Relaxed structures from a DFT study of the gas-phase reaction RuO4 + Si(OSiH3)3 → RuO3 + Si(O)(OSiH3)3; second reactant: a molecular model of an E′ centre, surface modeled: silica

They can include metastable forms and fragments. Learned potentials proposed many of the starting structures.

The products' complex (9 H, 7 O, 1 Ru and 4 Si atoms, doublet), relaxed in ωB97X-D3(BJ):
21
pbc="F F F"
Ru -1.273 -0.909 2.178
O -2.342 -0.125 3.166
O -2.017 -1.184 0.675
O 0.03 0.283 1.658
O -0.539 -2.303 2.675
Si 3.398 1.173 0.068
H 3.826 0.719 -1.278
H 3.75 0.141 1.076
H 4.057 2.456 0.404
O 1.769 1.431 0.076
Si 0.444 0.52 0.059
O 0.769 -0.917 -0.599
Si 0.057 -2.118 -1.478
H -1.137 -1.594 -2.184
H 1.056 -2.596 -2.464
H -0.32 -3.229 -0.572
O -0.743 1.279 -0.71
Si -2.346 1.65 -0.689
H -3.101 0.661 -1.492
H -2.838 1.661 0.711
H -2.5 3.001 -1.28
